Relaxed structures: Pm-3m RbHgF3(100) on R-3c GaBO3(10-14)

3 cells of RbHgF3(100) on 2 of GaBO3(10-14), with [010] along [1-210]; the film is strained by +4.2% and +0.9% in the plane and −1.6% along its normal. The learned potential PET-MAD placed the film on the substrate, for up to three pairs of terminations. DFT then relaxed up to 6 Å on each side of the interface, with the rest of the substrate held and the rest of the film rigid, and the same atoms of each slab alone.

The interface (28 B, 45 F, 28 Ga, 15 Hg, 84 O and 15 Rb atoms), relaxed in r2SCAN+rVV10:
215
Lattice="4.5717 0 0 0 14.1554 0 0 0 53.76" pbc="T T F"
O 3.081 0.803 7.34
O 1.488 4.344 7.34
O 3.081 7.881 7.34
O 1.488 11.421 7.34
O 0.962 1.718 8.006
B 2.36 1.702 8.032
B 2.212 5.242 8.032
O 3.609 5.258 8.005
O 0.962 8.796 8.006
B 2.36 8.78 8.032
B 2.212 12.319 8.032
O 3.609 12.336 8.005
Ga 0.082 3.519 8.243
Ga 4.489 7.059 8.245
Ga 0.082 10.597 8.243
Ga 4.489 14.136 8.245
O 3.015 2.639 8.876
O 1.558 6.179 8.876
O 3.015 9.717 8.876
O 1.558 13.256 8.876
O 3.868 0.252 10.049
O 0.704 3.792 10.048
O 3.868 7.33 10.049
O 0.704 10.869 10.048
O 1.369 1.162 10.759
B 4.568 1.159 10.81
Ga 2.308 2.919 10.759
B 0.002 4.697 10.808
O 3.201 4.701 10.758
Ga 2.261 6.457 10.758
O 1.369 8.24 10.759
B 4.568 8.236 10.81
Ga 2.308 9.996 10.759
B 0.002 11.775 10.808
O 3.201 11.779 10.758
Ga 2.261 13.534 10.758
O 3.88 2.055 11.586
O 0.689 5.594 11.584
O 3.88 9.132 11.586
O 0.689 12.672 11.584
O 1.597 3.223 12.628
O 2.975 6.762 12.628
O 1.597 10.3 12.628
O 2.975 13.839 12.628
O 0.908 0.574 13.423
B 2.286 0.574 13.423
Ga 0 2.343 13.423
B 2.286 4.113 13.423
O 3.664 4.113 13.423
Ga 0 5.882 13.423
O 0.908 7.651 13.423
B 2.286 7.651 13.423
Ga 0 9.421 13.423
B 2.286 11.19 13.423
O 3.664 11.19 13.423
Ga 0 12.96 13.423
O 2.975 1.464 14.218
O 1.597 5.003 14.218
O 2.975 8.541 14.218
O 1.597 12.08 14.218
O 0.689 2.637 15.265
O 3.883 6.176 15.265
O 0.689 9.715 15.265
O 3.883 13.254 15.265
Ga 2.286 1.757 16.06
B 0 3.527 16.06
O 3.194 3.527 16.06
Ga 2.286 5.296 16.06
B 0 7.066 16.06
O 1.378 7.066 16.06
Ga 2.286 8.835 16.06
B 0 10.604 16.06
O 3.194 10.604 16.06
Ga 2.286 12.374 16.06
B 0 14.143 16.06
O 1.378 14.143 16.06
O 3.883 0.878 16.855
O 0.689 4.417 16.855
O 3.883 7.956 16.855
O 0.689 11.495 16.855
O 1.597 2.051 17.903
O 2.975 5.59 17.903
O 1.597 9.129 17.903
O 2.975 12.668 17.903
Ga 0 1.172 18.698
B 2.286 2.941 18.698
O 3.664 2.941 18.698
Ga 0 4.71 18.698
O 0.908 6.48 18.698
B 2.286 6.48 18.698
Ga 0 8.249 18.698
B 2.286 10.019 18.698
O 3.664 10.019 18.698
Ga 0 11.788 18.698
O 0.908 13.558 18.698
B 2.286 13.558 18.698
O 2.975 0.292 19.492
O 1.597 3.831 19.492
O 2.975 7.37 19.492
O 1.597 10.909 19.492
O 0.695 1.451 20.522
O 3.886 5.011 20.533
O 0.688 8.537 20.539
O 3.877 12.095 20.548
Ga 2.286 0.581 21.347
B 0.001 2.346 21.291
O 3.2 2.35 21.338
Ga 2.305 4.148 21.308
O 1.376 5.88 21.338
B 4.569 5.906 21.342
Ga 2.29 7.639 21.348
O 3.188 9.42 21.344
B 4.568 9.42 21.338
Ga 2.278 11.187 21.339
B 4.566 12.983 21.343
O 1.373 12.978 21.355
O 0.7 3.255 22.052
O 3.886 6.778 22.136
O 0.674 10.323 22.122
O 3.888 13.891 22.13
O 1.579 0.932 23.208
O 2.975 4.404 23.175
O 1.582 7.885 23.172
O 2.963 11.498 23.17
Ga 0.033 3.577 23.805
B 2.274 8.795 23.919
Ga 0.001 0.035 23.987
B 2.239 1.851 24.011
O 0.931 5.288 24.05
B 2.325 5.33 24.012
O 3.636 8.817 24.012
Ga 4.528 10.631 23.979
O 0.904 12.396 24.03
B 2.27 12.392 23.964
O 3.612 1.87 24.087
Ga 4.554 7.056 24.115
O 1.559 9.753 24.608
O 1.484 2.747 24.723
O 2.998 13.311 24.668
O 3.027 6.144 24.806
F 0.433 0.321 25.81
F 0.59 7.478 25.848
F 4.072 10.83 25.807
Hg 2.237 3.883 26.48
Hg 2.01 9.648 26.61
F 4.469 4.111 26.656
Hg 2.567 13.844 26.682
F 2.327 1.826 27.478
F 1.993 11.72 27.565
Rb 4.509 6.513 28.404
F 2.522 8.899 28.512
F 2.235 4.761 28.568
F 3.149 13.857 28.762
Rb 0.045 2.123 28.904
Rb 4.38 11.426 28.953
F 2.348 2.054 30.84
F 0.062 4.413 30.84
Hg 2.348 4.413 30.84
F 2.348 6.772 30.84
F 0.062 9.131 30.84
Hg 2.348 9.131 30.84
F 2.348 11.49 30.84
F 0.062 13.85 30.84
Hg 2.348 13.85 30.84
Rb 0.062 2.054 33.069
F 2.348 4.413 33.069
Rb 0.062 6.772 33.069
F 2.348 9.131 33.069
Rb 0.062 11.49 33.069
F 2.348 13.85 33.069
F 2.348 2.054 35.297
F 0.062 4.413 35.297
Hg 2.348 4.413 35.297
F 2.348 6.772 35.297
F 0.062 9.131 35.297
Hg 2.348 9.131 35.297
F 2.348 11.49 35.297
F 0.062 13.85 35.297
Hg 2.348 13.85 35.297
Rb 0.062 2.054 37.525
F 2.348 4.413 37.525
Rb 0.062 6.772 37.525
F 2.348 9.131 37.525
Rb 0.062 11.49 37.525
F 2.348 13.85 37.525
F 2.348 2.054 39.753
F 0.062 4.413 39.753
Hg 2.348 4.413 39.753
F 2.348 6.772 39.753
F 0.062 9.131 39.753
Hg 2.348 9.131 39.753
F 2.348 11.49 39.753
F 0.062 13.85 39.753
Hg 2.348 13.85 39.753
Rb 0.056 2.047 41.844
Rb 0.056 6.765 41.844
Rb 0.056 11.483 41.844
F 2.344 4.413 41.976
F 2.344 9.131 41.976
F 2.344 13.85 41.976
F 2.338 2.053 44.076
F 0.053 4.395 44.059
F 2.338 6.771 44.076
F 0.053 9.113 44.059
F 2.338 11.49 44.076
F 0.053 13.832 44.059
Hg 2.341 4.412 44.204
Hg 2.341 9.13 44.204
Hg 2.341 13.849 44.204
Rb 0.053 2.045 45.874
Rb 0.053 6.763 45.874
Rb 0.053 11.482 45.874
F 2.32 4.421 46.372
F 2.32 9.139 46.372
F 2.32 13.858 46.372

The strained slab of Pm-3m RbHgF3(100) alone (45 F, 15 Hg and 15 Rb atoms), relaxed in r2SCAN+rVV10:
75
Lattice="4.5717 0 0 0 14.1554 0 0 0 33.6" pbc="T T F"
Hg 2.316 4.407 6.824
Hg 2.32 9.125 6.826
Hg 2.32 13.845 6.827
F 0.029 4.403 6.868
F 0.037 9.124 6.866
F 0.038 13.84 6.865
F 2.317 2.044 6.96
F 2.317 6.761 6.957
F 2.317 11.48 6.965
Rb 0.03 2.062 9.042
Rb 0.043 6.776 9.044
Rb 0.017 11.496 9.04
F 2.294 4.375 9.054
F 2.353 9.085 9.055
F 2.382 13.816 9.055
F 2.331 2.046 11.271
F 0.045 4.405 11.271
Hg 2.331 4.405 11.271
F 2.331 6.764 11.271
F 0.045 9.124 11.271
Hg 2.331 9.124 11.271
F 2.331 11.483 11.271
F 0.045 13.842 11.271
Hg 2.331 13.842 11.271
Rb 0.045 2.046 13.499
F 2.331 4.405 13.499
Rb 0.045 6.764 13.499
F 2.331 9.124 13.499
Rb 0.045 11.483 13.499
F 2.331 13.842 13.499
F 2.331 2.046 15.727
F 0.045 4.405 15.727
Hg 2.331 4.405 15.727
F 2.331 6.764 15.727
F 0.045 9.124 15.727
Hg 2.331 9.124 15.727
F 2.331 11.483 15.727
F 0.045 13.842 15.727
Hg 2.331 13.842 15.727
Rb 0.045 2.046 17.956
F 2.331 4.405 17.956
Rb 0.045 6.764 17.956
F 2.331 9.124 17.956
Rb 0.045 11.483 17.956
F 2.331 13.842 17.956
F 2.331 2.046 20.184
F 0.045 4.405 20.184
Hg 2.331 4.405 20.184
F 2.331 6.764 20.184
F 0.045 9.124 20.184
Hg 2.331 9.124 20.184
F 2.331 11.483 20.184
F 0.045 13.842 20.184
Hg 2.331 13.842 20.184
Rb 0.039 2.039 22.275
Rb 0.039 6.757 22.275
Rb 0.039 11.476 22.275
F 2.327 4.405 22.407
F 2.327 9.123 22.407
F 2.327 13.842 22.407
F 2.321 2.045 24.507
F 0.036 4.387 24.489
F 2.321 6.764 24.507
F 0.036 9.106 24.489
F 2.321 11.482 24.507
F 0.036 13.824 24.489
Hg 2.324 4.404 24.634
Hg 2.324 9.123 24.634
Hg 2.324 13.841 24.634
Rb 0.036 2.037 26.305
Rb 0.036 6.756 26.305
Rb 0.036 11.474 26.305
F 2.303 4.413 26.803
F 2.303 9.132 26.803
F 2.303 13.85 26.803

The interface (28 B, 45 F, 28 Ga, 15 Hg, 84 O and 15 Rb atoms), relaxed in r2SCAN+rVV10:
215
Lattice="4.5717 0 0 0 14.1554 0 0 0 51.84" pbc="T T F"
O 3.081 0.803 6.596
O 1.488 4.344 6.596
O 3.081 7.881 6.596
O 1.488 11.421 6.596
O 0.962 1.718 7.263
B 2.36 1.702 7.289
B 2.212 5.242 7.288
O 3.609 5.258 7.261
O 0.962 8.796 7.263
B 2.36 8.78 7.289
B 2.212 12.319 7.288
O 3.609 12.336 7.261
Ga 0.082 3.519 7.5
Ga 4.489 7.059 7.501
Ga 0.082 10.597 7.5
Ga 4.489 14.136 7.501
O 3.015 2.639 8.132
O 1.558 6.179 8.132
O 3.015 9.717 8.132
O 1.558 13.256 8.132
O 3.868 0.252 9.305
O 0.704 3.792 9.304
O 3.868 7.33 9.305
O 0.704 10.869 9.304
O 1.369 1.162 10.015
Ga 2.308 2.919 10.015
O 3.201 4.701 10.014
Ga 2.261 6.457 10.014
O 1.369 8.24 10.015
Ga 2.308 9.996 10.015
O 3.201 11.779 10.014
Ga 2.261 13.534 10.014
B 4.568 1.159 10.066
B 0.002 4.697 10.064
B 4.568 8.236 10.066
B 0.002 11.775 10.064
O 3.88 2.055 10.842
O 0.689 5.594 10.841
O 3.88 9.132 10.842
O 0.689 12.672 10.841
O 1.597 3.223 11.884
O 2.975 6.762 11.884
O 1.597 10.3 11.884
O 2.975 13.839 11.884
O 0.908 0.574 12.679
B 2.286 0.574 12.679
Ga 0 2.343 12.679
B 2.286 4.113 12.679
O 3.664 4.113 12.679
Ga 0 5.882 12.679
O 0.908 7.651 12.679
B 2.286 7.651 12.679
Ga 0 9.421 12.679
B 2.286 11.19 12.679
O 3.664 11.19 12.679
Ga 0 12.96 12.679
O 2.975 1.464 13.474
O 1.597 5.003 13.474
O 2.975 8.541 13.474
O 1.597 12.08 13.474
O 0.689 2.637 14.522
O 3.883 6.176 14.522
O 0.689 9.715 14.522
O 3.883 13.254 14.522
Ga 2.286 1.757 15.316
B 0 3.527 15.316
O 3.194 3.527 15.316
Ga 2.286 5.296 15.316
B 0 7.066 15.316
O 1.378 7.066 15.316
Ga 2.286 8.835 15.316
B 0 10.604 15.316
O 3.194 10.604 15.316
Ga 2.286 12.374 15.316
B 0 14.143 15.316
O 1.378 14.143 15.316
O 3.883 0.878 16.111
O 0.689 4.417 16.111
O 3.883 7.956 16.111
O 0.689 11.495 16.111
O 1.597 2.051 17.159
O 2.975 5.59 17.159
O 1.597 9.129 17.159
O 2.975 12.668 17.159
Ga 0 1.172 17.954
B 2.286 2.941 17.954
O 3.664 2.941 17.954
Ga 0 4.71 17.954
O 0.908 6.48 17.954
B 2.286 6.48 17.954
Ga 0 8.249 17.954
B 2.286 10.019 17.954
O 3.664 10.019 17.954
Ga 0 11.788 17.954
O 0.908 13.558 17.954
B 2.286 13.558 17.954
O 2.975 0.292 18.748
O 1.597 3.831 18.748
O 2.975 7.37 18.748
O 1.597 10.909 18.748
O 0.698 1.442 19.765
O 3.883 5.022 19.784
O 0.688 8.541 19.802
O 3.881 12.085 19.807
B 4.569 2.335 20.52
Ga 2.283 0.568 20.621
O 3.199 2.345 20.589
Ga 2.308 4.15 20.554
O 1.369 5.895 20.601
B 4.565 5.915 20.589
Ga 2.272 7.668 20.622
B 0.003 9.431 20.605
O 3.195 9.418 20.622
Ga 2.293 11.189 20.622
O 1.377 12.966 20.63
B 4.566 12.981 20.601
O 0.699 3.262 21.26
O 3.872 6.787 21.386
O 0.686 10.33 21.383
O 3.894 13.903 21.363
O 2.959 4.405 22.417
O 1.533 0.947 22.467
O 1.555 7.916 22.474
O 2.996 11.465 22.474
Ga 0.039 3.53 22.99
B 2.329 12.432 23.228
Ga 4.565 0.041 23.27
B 2.175 1.867 23.301
O 0.901 5.277 23.301
B 2.295 5.321 23.252
Ga 4.513 7.055 23.285
B 2.207 8.868 23.258
Ga 0.028 10.63 23.278
O 0.945 12.41 23.343
O 3.564 1.892 23.374
O 3.599 8.827 23.362
O 3.012 13.394 23.865
O 1.429 2.76 24.005
O 3.006 6.141 24.04
O 1.517 9.755 24
F 0.45 0.394 25.226
F 0.516 7.208 25.223
F 4.081 10.961 25.281
Rb 2.898 3.889 25.927
Rb 2.777 8.511 26.097
Rb 2.622 13.148 26.333
Hg 0.46 1.395 27.293
Hg 0.498 6.217 27.318
F 0.595 3.828 27.371
Hg 0.323 10.831 27.351
F 2.747 1.571 27.475
F 2.781 6.106 27.599
F 2.549 10.777 27.802
F 0.447 8.504 27.851
F 0.347 13.216 27.904
F 0.454 1.658 29.533
F 0.476 5.916 29.554
F 0.24 10.854 29.59
Rb 2.674 3.779 29.722
Rb 2.696 8.517 29.787
Rb 2.678 13.103 29.848
Hg 0.401 1.397 31.773
F 2.687 1.397 31.773
F 0.401 3.757 31.773
Hg 0.401 6.116 31.773
F 2.687 6.116 31.773
F 0.401 8.475 31.773
Hg 0.401 10.834 31.773
F 2.687 10.834 31.773
F 0.401 13.193 31.773
F 0.401 1.397 34.001
Rb 2.687 3.757 34.001
F 0.401 6.116 34.001
Rb 2.687 8.475 34.001
F 0.401 10.834 34.001
Rb 2.687 13.193 34.001
Hg 0.401 1.397 36.229
F 2.687 1.397 36.229
F 0.401 3.757 36.229
Hg 0.401 6.116 36.229
F 2.687 6.116 36.229
F 0.401 8.475 36.229
Hg 0.401 10.834 36.229
F 2.687 10.834 36.229
F 0.401 13.193 36.229
F 0.401 1.397 38.457
Rb 2.687 3.757 38.457
F 0.401 6.116 38.457
Rb 2.687 8.475 38.457
F 0.401 10.834 38.457
Rb 2.687 13.193 38.457
Hg 0.401 1.397 40.686
F 2.687 1.397 40.686
F 0.401 3.757 40.686
Hg 0.401 6.116 40.686
F 2.687 6.116 40.686
F 0.401 8.475 40.686
Hg 0.401 10.834 40.686
F 2.687 10.834 40.686
F 0.401 13.193 40.686
F 0.397 1.389 42.893
F 0.397 6.108 42.893
F 0.397 10.826 42.893
Rb 2.682 3.75 42.985
Rb 2.682 8.469 42.985
Rb 2.682 13.187 42.985
F 0.394 3.749 45.031
F 0.394 8.467 45.031
F 0.394 13.186 45.031
F 2.68 1.388 45.117
F 2.68 6.107 45.117
F 2.68 10.825 45.117
Hg 0.394 1.396 45.154
Hg 0.394 6.114 45.154
Hg 0.394 10.832 45.154

The strained slab of Pm-3m RbHgF3(100) alone (45 F, 15 Hg and 15 Rb atoms), relaxed in r2SCAN+rVV10:
75
Lattice="4.5717 0 0 0 14.1554 0 0 0 33.6" pbc="T T F"
F 0.398 1.714 6.804
F 0.33 11.134 6.827
F 0.383 6.665 6.851
Rb 2.676 3.503 7.285
Rb 2.669 8.324 7.307
Rb 2.637 12.989 7.294
F 2.67 1.172 9.045
Hg 0.385 1.348 8.958
F 2.673 5.898 9.013
Hg 0.385 6.081 8.954
Hg 0.368 10.781 8.973
F 0.389 3.733 9.064
F 2.652 10.653 9.089
F 0.369 13.166 9.122
F 0.361 8.454 9.296
F 0.354 1.437 11.187
F 0.389 5.978 11.19
F 0.368 10.909 11.201
Rb 2.682 3.768 11.328
Rb 2.668 8.491 11.331
Rb 2.693 13.18 11.325
Hg 0.392 1.403 13.415
F 2.677 1.403 13.415
F 0.392 3.762 13.415
Hg 0.392 6.122 13.415
F 2.677 6.122 13.415
F 0.392 8.481 13.415
Hg 0.392 10.84 13.415
F 2.677 10.84 13.415
F 0.392 13.199 13.415
F 0.392 1.403 15.643
Rb 2.677 3.762 15.643
F 0.392 6.122 15.643
Rb 2.677 8.481 15.643
F 0.392 10.84 15.643
Rb 2.677 13.199 15.643
Hg 0.392 1.403 17.871
F 2.677 1.403 17.871
F 0.392 3.762 17.871
Hg 0.392 6.122 17.871
F 2.677 6.122 17.871
F 0.392 8.481 17.871
Hg 0.392 10.84 17.871
F 2.677 10.84 17.871
F 0.392 13.199 17.871
F 0.392 1.403 20.099
Rb 2.677 3.762 20.099
F 0.392 6.122 20.099
Rb 2.677 8.481 20.099
F 0.392 10.84 20.099
Rb 2.677 13.199 20.099
Hg 0.392 1.403 22.328
F 2.677 1.403 22.328
F 0.392 3.762 22.328
Hg 0.392 6.122 22.328
F 2.677 6.122 22.328
F 0.392 8.481 22.328
Hg 0.392 10.84 22.328
F 2.677 10.84 22.328
F 0.392 13.199 22.328
F 0.387 1.395 24.535
F 0.387 6.114 24.535
F 0.387 10.832 24.535
Rb 2.672 3.756 24.627
Rb 2.672 8.474 24.627
Rb 2.672 13.193 24.627
F 0.384 3.755 26.673
F 0.384 8.473 26.673
F 0.384 13.192 26.673
Hg 0.384 1.401 26.796
F 2.671 1.394 26.759
Hg 0.384 6.12 26.796
F 2.671 6.113 26.759
Hg 0.384 10.838 26.796
F 2.671 10.831 26.759
